Relaxed structures: Fm-3m KF(100) on F-43m SiC(110)

6 cells of KF(100) on 6 of SiC(110), with [011] along [1-1-1]; the film is strained by +1.0% and −4.8% in the plane and +0.8% along its normal. The learned potential PET-MAD placed the film on the substrate, for up to three pairs of terminations. DFT then relaxed up to 6 Å on each side of the interface, with the rest of the substrate held and the rest of the film rigid, and the same atoms of each slab alone.

The interface (72 C, 42 F, 42 K and 72 Si atoms), relaxed in r2SCAN+rVV10:
228
Lattice="6.1523 4.3503 0 -6.1523 8.7007 0 0 0 50.4" pbc="T T F"
C -0.002 1.129 7.246
C -3.079 5.479 7.246
C -0.002 5.479 7.246
C 3.074 5.479 7.246
C -3.079 9.83 7.246
C -0.002 9.83 7.246
Si 1.534 1.952 7.483
Si -1.542 6.303 7.483
Si 1.534 6.303 7.483
Si 4.61 6.303 7.483
Si -1.542 10.653 7.483
Si 1.534 10.653 7.483
Si -0.001 0.003 8.715
Si -3.077 4.353 8.715
Si -0.001 4.353 8.715
Si 3.075 4.353 8.715
Si -3.077 8.703 8.715
Si -0.001 8.703 8.715
C -1.54 3.291 8.753
C 1.536 3.291 8.753
C 4.612 3.291 8.753
C -4.616 7.641 8.753
C -1.54 7.641 8.753
C 1.536 7.641 8.753
C -0.002 1.084 10.297
Si 1.537 2.173 10.323
C -3.078 5.435 10.297
C -0.002 5.435 10.297
C 3.075 5.435 10.297
Si -1.539 6.523 10.323
Si 1.537 6.523 10.323
Si 4.613 6.523 10.323
C -3.078 9.785 10.297
C -0.002 9.785 10.297
Si -1.539 10.873 10.323
Si 1.537 10.873 10.323
Si -0.001 0.002 11.838
C -1.54 3.267 11.842
C 1.536 3.267 11.842
C 4.613 3.267 11.842
Si -3.077 4.353 11.838
Si -0.001 4.353 11.838
Si 3.075 4.353 11.838
C -4.616 7.617 11.842
C -1.54 7.617 11.842
C 1.536 7.617 11.842
Si -3.077 8.703 11.838
Si -0.001 8.703 11.838
C 0 1.088 13.376
Si -1.538 2.175 13.376
Si 1.538 2.175 13.376
C -3.076 5.438 13.376
C 0 5.438 13.376
C 3.076 5.438 13.376
Si -4.614 6.526 13.376
Si -1.538 6.525 13.376
Si 1.538 6.525 13.376
C -3.076 9.788 13.376
C 0 9.788 13.376
Si -1.538 10.876 13.376
Si 0 0 14.914
C -1.538 3.263 14.914
C 1.538 3.263 14.914
C 4.614 3.263 14.914
Si -3.076 4.35 14.914
Si 0 4.35 14.914
Si 3.076 4.35 14.914
C -4.614 7.613 14.914
C -1.538 7.613 14.914
C 1.538 7.613 14.914
Si -3.076 8.701 14.914
Si 0 8.701 14.914
C 0 1.088 16.453
Si -1.538 2.175 16.453
Si 1.538 2.175 16.453
C -3.076 5.438 16.453
C 0 5.438 16.453
C 3.076 5.438 16.453
Si -4.614 6.526 16.453
Si -1.538 6.525 16.453
Si 1.538 6.525 16.453
C -3.076 9.788 16.453
C 0 9.788 16.453
Si -1.538 10.876 16.453
Si 0 0 17.991
C -1.538 3.263 17.991
C 1.538 3.263 17.991
C 4.614 3.263 17.991
Si -3.076 4.35 17.991
Si 0 4.35 17.991
Si 3.076 4.35 17.991
C -4.614 7.613 17.991
C -1.538 7.613 17.991
C 1.538 7.613 17.991
Si -3.076 8.701 17.991
Si 0 8.701 17.991
C 0 1.086 19.535
Si -1.534 2.176 19.531
Si 1.537 2.174 19.532
C -3.076 5.445 19.524
C 0.001 5.444 19.524
C 3.076 5.443 19.528
Si -1.538 6.534 19.534
Si 1.537 6.534 19.537
C -3.075 9.793 19.527
C 0 9.786 19.539
Si -1.532 10.879 19.539
Si 1.533 10.88 19.537
Si 0.003 4.343 21.04
Si 3.083 4.34 21.047
Si -3.077 8.692 21.049
Si 3.071 8.696 21.042
C -1.538 3.258 21.068
C 1.542 3.254 21.074
C -4.618 7.605 21.076
C -1.536 7.608 21.072
C 1.536 7.607 21.078
Si -6.151 8.699 21.08
Si -0.001 8.706 21.091
C -1.533 11.953 21.081
C 0.001 1.108 22.633
Si -1.529 2.169 22.644
C -3.081 5.466 22.597
C 0.003 5.472 22.603
C 3.076 5.464 22.613
Si -1.54 6.532 22.649
C -3.069 9.811 22.62
Si 1.535 2.163 22.653
Si 1.542 6.542 22.667
C -0.003 9.791 22.663
Si -1.521 10.881 22.68
Si 1.518 10.88 22.671
Si -0.002 4.139 23.848
Si -3.075 8.436 23.849
Si 3.09 4.118 23.865
Si 3.066 8.488 23.855
C -1.539 3.296 24.142
C -4.627 7.645 24.145
C -1.535 7.604 24.149
Si -0.01 8.589 24.118
Si 0.01 12.983 24.091
C 1.535 3.295 24.155
C 4.628 3.306 24.158
C 1.544 7.637 24.162
F 0.047 0.778 25.563
F -0.07 9.353 25.62
K 3.785 5.844 26.7
K -1.215 6.312 26.867
K -3.233 9.416 26.913
K -0.11 11.529 26.925
K 0.941 3.599 27.133
K 2.029 8.634 27.153
F 3.495 3.161 27.411
F -1.62 3.846 27.423
F 1.31 6.119 27.388
F -3.7 6.924 27.438
F -3.201 9.355 29.711
F -0.107 11.484 29.798
K 0.388 0.958 29.95
K 3.478 3.209 29.89
F 0.899 3.449 29.866
K -1.666 3.919 29.909
F 4.045 5.718 29.902
K 1.446 6.031 29.882
F -1.117 6.484 29.894
K -3.677 6.788 29.905
F 1.867 8.614 29.859
K -0.653 8.972 29.951
F 0.399 0.987 32.545
F 3.475 3.163 32.545
K 0.911 3.525 32.545
F -1.652 3.888 32.545
K 3.987 5.7 32.545
F 1.424 6.063 32.545
K -1.139 6.425 32.545
F -3.703 6.788 32.545
K 1.937 8.601 32.545
F -0.627 8.963 32.545
K -3.19 9.326 32.545
K -0.114 11.501 32.545
K 0.399 0.987 35.205
K 3.475 3.163 35.205
F 0.911 3.525 35.205
K -1.652 3.888 35.205
F 3.987 5.7 35.205
K 1.424 6.063 35.205
F -1.139 6.425 35.205
K -3.703 6.788 35.205
F 1.937 8.601 35.205
K -0.627 8.963 35.205
F -3.19 9.326 35.205
F -0.114 11.501 35.205
F 0.399 0.987 37.865
F 3.475 3.163 37.865
K 0.911 3.525 37.865
F -1.652 3.888 37.865
K 3.987 5.7 37.865
F 1.424 6.063 37.865
K -1.139 6.425 37.865
F -3.703 6.788 37.865
K 1.937 8.601 37.865
F -0.627 8.963 37.865
K -3.19 9.326 37.865
K -0.114 11.501 37.865
K 0.407 0.995 40.527
K 3.484 3.17 40.527
F 0.915 3.531 40.537
K -1.643 3.895 40.527
F 3.991 5.706 40.537
K 1.433 6.07 40.527
F -1.136 6.431 40.537
K -3.694 6.795 40.527
F 1.94 8.607 40.537
K -0.618 8.971 40.527
F -3.187 9.332 40.537
F -0.111 11.507 40.537
F 0.397 0.987 43.167
F 3.473 3.163 43.167
K 0.911 3.526 43.191
F -1.654 3.888 43.167
K 3.987 5.701 43.191
F 1.422 6.063 43.167
K -1.14 6.426 43.191
F -3.705 6.788 43.167
K 1.937 8.601 43.191
F -0.628 8.963 43.167
K -3.19 9.326 43.191
K -0.114 11.502 43.191

The strained slab of Fm-3m KF(100) alone (42 F and 42 K atoms), relaxed in r2SCAN+rVV10:
84
Lattice="6.1523 4.3503 0 -6.1523 8.7007 0 0 0 30.24" pbc="T T F"
K 0.929 3.494 7.135
K 4.005 5.669 7.135
K -1.122 6.394 7.135
K 1.955 8.569 7.135
K -3.172 9.294 7.135
K -0.096 11.469 7.135
F 0.416 0.956 7.152
F 3.492 3.131 7.152
F -1.635 3.856 7.152
F 1.441 6.031 7.152
F -3.686 6.756 7.152
F -0.61 8.931 7.152
K 0.417 0.956 9.8
K 3.493 3.131 9.8
F 0.928 3.494 9.794
K -1.634 3.856 9.8
F 4.005 5.669 9.794
K 1.442 6.031 9.8
F -1.122 6.394 9.794
K -3.685 6.756 9.8
F 1.954 8.569 9.794
K -0.609 8.931 9.8
F -3.173 9.294 9.794
F -0.097 11.469 9.794
F 0.417 0.955 12.459
F 3.493 3.131 12.459
K 0.93 3.493 12.459
F -1.634 3.856 12.459
K 4.006 5.668 12.459
F 1.442 6.031 12.459
K -1.121 6.393 12.459
F -3.684 6.756 12.459
K 1.955 8.569 12.459
F -0.608 8.931 12.459
K -3.172 9.293 12.459
K -0.096 11.469 12.459
K 0.417 0.955 15.119
K 3.493 3.131 15.119
F 0.93 3.493 15.119
K -1.634 3.856 15.119
F 4.006 5.668 15.119
K 1.442 6.031 15.119
F -1.121 6.393 15.119
K -3.684 6.756 15.119
F 1.955 8.569 15.119
K -0.608 8.931 15.119
F -3.172 9.293 15.119
F -0.096 11.469 15.119
F 0.417 0.955 17.78
F 3.493 3.131 17.78
K 0.93 3.493 17.78
F -1.634 3.856 17.78
K 4.006 5.668 17.78
F 1.442 6.031 17.78
K -1.121 6.393 17.78
F -3.684 6.756 17.78
K 1.955 8.569 17.78
F -0.608 8.931 17.78
K -3.172 9.293 17.78
K -0.096 11.469 17.78
K 0.426 0.963 20.442
K 3.502 3.138 20.442
K -1.625 3.863 20.442
K 1.451 6.038 20.442
K -3.676 6.763 20.442
K -0.6 8.939 20.442
F 0.933 3.499 20.451
F 4.01 5.674 20.451
F -1.118 6.399 20.451
F 1.959 8.575 20.451
F -3.168 9.3 20.451
F -0.092 11.475 20.451
F 0.415 0.955 23.082
F 3.491 3.131 23.082
K 0.93 3.494 23.106
F -1.635 3.856 23.082
K 4.006 5.669 23.106
F 1.441 6.031 23.082
K -1.121 6.394 23.106
F -3.686 6.756 23.082
K 1.955 8.569 23.106
F -0.61 8.931 23.082
K -3.172 9.294 23.106
K -0.096 11.469 23.106
